Relaxed point defects in CN2Te7Sr8 (R-3m)

Each is one defect in a periodic cell, named by the atoms that it adds and removes. Nearby atoms may have rearranged, and its site needn't be the most stable one. Unless it was free, the lattice is the bulk crystal's, which may come from another functional.

Sb in place of one Te atom (C3N6SbSr24Te20, charge -1), relaxed in r2SCAN+rVV10:
54
Lattice="-4.5838 2.6465 8.0353 9.1676 -5.2929 8.0353 13.7514 7.9394 0" pbc="T T T"
N -0.006 0.006 1.232
Sr 4.576 2.589 1.945
Sr 2.274 -1.251 2.002
Sr 11.556 6.662 2.055
Te 2.296 1.328 4.014
Te 6.884 1.324 4.035
Te 4.566 5.278 4.019
Te 9.169 5.292 4.011
Te 13.77 5.303 4.009
Te 18.341 5.273 4.045
Sr 9.164 -0.004 6.024
Sr 4.563 0.097 5.981
Sr 13.749 0.081 5.976
Sr 2.314 3.895 6.03
Sr 6.784 3.926 5.972
Sr 11.551 3.935 5.97
Sr 15.966 3.925 5.979
Sr 9.19 8.034 5.986
Sr 0.007 0.056 6.079
N 4.602 2.648 6.803
N 13.749 2.64 6.794
Te 6.877 -1.319 8.03
Te 11.448 -1.277 8.023
Te 16.048 -1.276 8.031
Sb 0.003 2.649 8.031
C 4.598 2.648 8.039
C 13.752 2.646 8.031
Te 18.343 2.635 8.037
Te 9.16 2.654 8.027
Te 6.877 6.616 8.031
Te 11.453 6.57 8.032
Te 16.056 6.57 8.038
N 4.596 2.648 9.276
N 13.755 2.652 9.267
Sr 4.59 -2.647 10.042
Sr 2.316 1.387 10.038
Sr 9.172 5.306 10.034
Sr 9.187 -2.741 10.085
Sr 6.789 1.363 10.085
Sr 11.537 1.367 10.085
Sr 15.956 1.364 10.093
Sr 4.564 5.196 10.077
Sr 13.757 5.211 10.088
Te 4.585 0.002 12.048
Te 9.167 0.019 12.022
Te 6.873 3.973 12.039
Te 11.456 3.97 12.045
Te 20.62 3.97 12.028
Te 16.046 3.962 12.058
Sr 2.378 -1.369 14.019
Sr 6.85 -1.395 14.062
Sr 13.752 2.639 14.06
N 18.317 5.279 14.829
C 18.324 5.289 16.066

Sb in place of one Te atom (C3N6SbSr24Te20, charge +1), relaxed in r2SCAN+rVV10:
54
Lattice="-4.5838 2.6465 8.0353 9.1676 -5.2929 8.0353 13.7514 7.9394 0" pbc="T T T"
N 13.706 7.92 1.228
Sr 11.496 6.638 2.018
Sr 4.645 2.632 2.148
Sr 15.91 6.668 2.051
Te 4.576 -2.625 4.008
Te 2.294 1.312 4.024
Te 9.167 5.278 4.024
Te 13.719 5.268 3.995
Te 6.941 1.324 4.096
Te 4.612 5.284 4.06
Sr 13.688 7.922 5.901
Sr 4.595 0.099 6.005
Sr 13.777 0.068 6
Sr 2.428 3.888 5.995
Sr 6.838 3.92 6.033
Sr 11.539 3.905 5.988
Sr 15.944 3.932 5.969
Sr 9.14 8.019 5.976
Sr 9.213 -0.045 6.073
N 4.627 2.638 6.821
N 13.757 2.637 6.804
Te 6.875 -1.332 8.037
Te 2.216 -1.184 8.023
Sb 0.001 2.623 8.04
C 13.751 2.633 8.041
Te 18.277 2.662 8.021
Te 6.871 6.602 8.038
Te 11.476 6.648 8.013
Te 11.534 -1.496 8.058
C 4.627 2.639 8.057
Te 9.224 2.608 8.053
Te 2.278 6.54 8.067
N 4.632 2.64 9.294
N 13.745 2.628 9.278
Sr 9.178 5.269 10.021
Sr 18.287 5.307 10.012
Sr 9.151 -2.773 10.076
Sr 6.822 1.342 10.099
Sr 11.557 1.336 10.111
Sr 15.967 1.365 10.092
Sr 4.614 5.183 10.108
Sr 13.731 5.198 10.08
Sr 2.428 1.417 10.151
Te 20.559 3.948 11.989
Te 16.016 3.965 12.044
Te 4.587 -0.016 12.061
Te 9.176 -0.048 12.075
Te 6.9 3.942 12.076
Te 11.456 3.958 12.057
Sr 6.748 -1.448 13.969
Sr 16.094 6.564 14.025
Sr 13.739 2.647 14.094
N 18.295 5.269 14.825
C 18.295 5.272 16.062

Sb in place of one Te atom (C3N6SbSr24Te20, charge +3), relaxed in r2SCAN+rVV10:
54
Lattice="-4.5838 2.6465 8.0353 9.1676 -5.2929 8.0353 13.7514 7.9394 0" pbc="T T T"
N 13.715 7.939 1.227
Sr 11.503 6.664 1.989
Sr 4.608 2.663 2.149
Sr 15.883 6.702 2.055
Te 4.565 -2.608 4
Te 2.297 1.329 4.016
Te 4.62 5.308 4.036
Te 9.169 5.292 4.011
Te 13.715 5.272 3.996
Te 6.93 1.333 4.066
Sr 13.727 7.922 5.885
Sr 4.609 0.111 6.015
Sr 13.771 0.081 6.002
Sr 2.463 3.886 5.966
Sr 6.838 3.923 6.035
Sr 11.555 3.903 6.003
Sr 15.948 3.931 5.985
Sr 9.131 8.048 5.984
Sr 9.206 -0.029 6.061
N 13.757 2.645 6.794
N 4.633 2.657 6.804
Te 6.876 -1.323 8.03
Te 2.227 -1.195 8.011
Sb 0 2.649 8.029
C 4.623 2.645 8.041
Te 9.226 2.631 8.041
C 13.752 2.646 8.031
C 22.882 2.646 8.026
Te 18.274 2.656 8.021
Te 6.876 6.616 8.032
Te 11.495 6.741 8.001
Te 11.529 -1.448 8.055
Te 2.262 6.494 8.058
N 4.619 2.634 9.276
N 13.746 2.647 9.269
Sr 9.142 -2.752 10.05
Sr 4.548 -2.623 10.001
Sr 9.18 5.283 10.015
Sr 2.437 1.41 10.125
Sr 6.814 1.36 10.067
Sr 11.558 1.362 10.083
Sr 15.95 1.39 10.058
Sr 4.625 5.176 10.08
Sr 13.737 5.212 10.06
Te 4.582 0.003 12.046
Te 11.457 3.971 12.047
Te 16.011 3.976 12.034
Te 20.574 3.961 12.003
Te 9.186 -0.037 12.069
Te 6.908 3.958 12.06
Sr 6.728 -1.418 13.98
Sr 16.101 6.571 14.035
Sr 13.74 2.659 14.079
N 18.291 5.291 14.824

Sb in place of one Te atom (C3N6SbSr24Te20, atomic moments summing to 0.4 μB), relaxed in r2SCAN+rVV10:
54
Lattice="-4.5838 2.6465 8.0353 9.1676 -5.2929 8.0353 13.7514 7.9394 0" pbc="T T T"
N 13.725 7.945 1.226
Sr 11.522 6.654 2.029
Sr 2.186 -1.252 2.052
Sr 4.599 2.632 2.069
Te 4.576 -2.631 4.01
Te 2.296 1.33 4.012
Te 4.599 5.289 4.018
Te 9.168 5.292 4.012
Te 13.738 5.29 4.014
Te 6.908 1.323 4.06
Sr -0.015 0.01 5.96
Sr 4.586 0.094 5.986
Sr 13.758 0.08 5.98
Sr 2.4 3.893 5.979
Sr 6.818 3.931 5.998
Sr 11.544 3.93 5.981
Sr 15.957 3.941 5.975
Sr 9.16 8.03 5.972
Sr 9.188 -0.012 6.055
N 4.617 2.644 6.805
N 13.752 2.644 6.795
Te 11.491 -1.362 8.037
Te 2.263 -1.279 8.023
Te 6.877 -1.319 8.029
Sb 0 2.648 8.03
C 4.615 2.647 8.041
Te 9.191 2.633 8.034
C 13.752 2.646 8.032
C 22.891 2.644 8.025
Te 18.313 2.655 8.026
Te 2.278 6.587 8.043
Te 6.876 6.616 8.03
Te 11.474 6.641 8.024
N 13.753 2.648 9.269
N 4.617 2.651 9.278
Sr 9.181 5.294 10.022
Sr 18.311 5.302 10.009
Sr 9.166 -2.74 10.076
Sr 2.396 1.406 10.105
Sr 6.815 1.362 10.091
Sr 11.549 1.355 10.093
Sr 15.963 1.364 10.082
Sr 4.594 5.199 10.093
Sr 13.751 5.213 10.082
Te 4.583 0.004 12.048
Te 11.458 3.97 12.047
Te 16.029 3.97 12.045
Te 20.597 3.969 12.007
Te 9.177 -0.01 12.058
Te 6.889 3.963 12.054
Sr 6.77 -1.407 13.995
Sr 16.103 6.57 14.009
Sr 13.744 2.651 14.074
N 18.301 5.282 14.823

Sb in place of one Te atom (C3N6SbSr24Te20, charge +2, atomic moments summing to 0.3 μB), relaxed in r2SCAN+rVV10:
54
Lattice="-4.5838 2.6465 8.0353 9.1676 -5.2929 8.0353 13.7514 7.9394 0" pbc="T T T"
N 13.735 7.919 1.238
Sr 11.502 6.652 2.013
Sr 4.648 2.672 2.142
Sr 15.866 6.634 2.114
Te 4.565 -2.634 4.017
Te 2.288 1.315 4.021
Te 13.696 5.234 4.013
Te 4.642 5.328 4.037
Te 9.169 5.285 4.02
Te 6.929 1.315 4.08
Sr 2.48 3.942 5.94
Sr 13.692 7.894 5.906
Sr 4.605 0.095 6.019
Sr 13.775 0.071 6.015
Sr 6.837 3.918 6.036
Sr 11.536 3.897 6.029
Sr 15.947 3.927 5.993
Sr 9.145 8.028 5.984
Sr 9.202 -0.039 6.063
N 13.761 2.641 6.804
N 4.609 2.653 6.811
Te 6.874 -1.334 8.04
Te 2.228 -1.215 8.023
Sb -0.001 2.642 8.039
C 4.602 2.642 8.048
C 13.753 2.637 8.041
Te 18.3 2.667 8.025
Te 2.287 6.536 8.049
Te 6.875 6.609 8.042
Te 11.469 6.676 8.034
C 9.152 10.568 8.037
Te 11.529 -1.45 8.065
Te 9.206 2.605 8.065
N 4.6 2.631 9.285
N 13.744 2.633 9.278
Sr 9.177 5.264 10.036
Sr 18.301 5.307 10.016
Sr 9.155 -2.759 10.068
Sr 6.808 1.357 10.081
Sr 11.559 1.352 10.094
Sr 15.966 1.372 10.052
Sr 4.601 5.179 10.096
Sr 13.73 5.204 10.067
Sr 2.419 1.399 10.163
Te 20.577 3.948 11.998
Te 16.029 3.965 12.048
Te 4.58 -0.01 12.061
Te 9.188 -0.03 12.071
Te 6.893 3.948 12.073
Te 11.459 3.962 12.055
Sr 6.744 -1.411 13.961
Sr 16.115 6.567 14.038
Sr 13.744 2.644 14.084
N 18.315 5.278 14.835
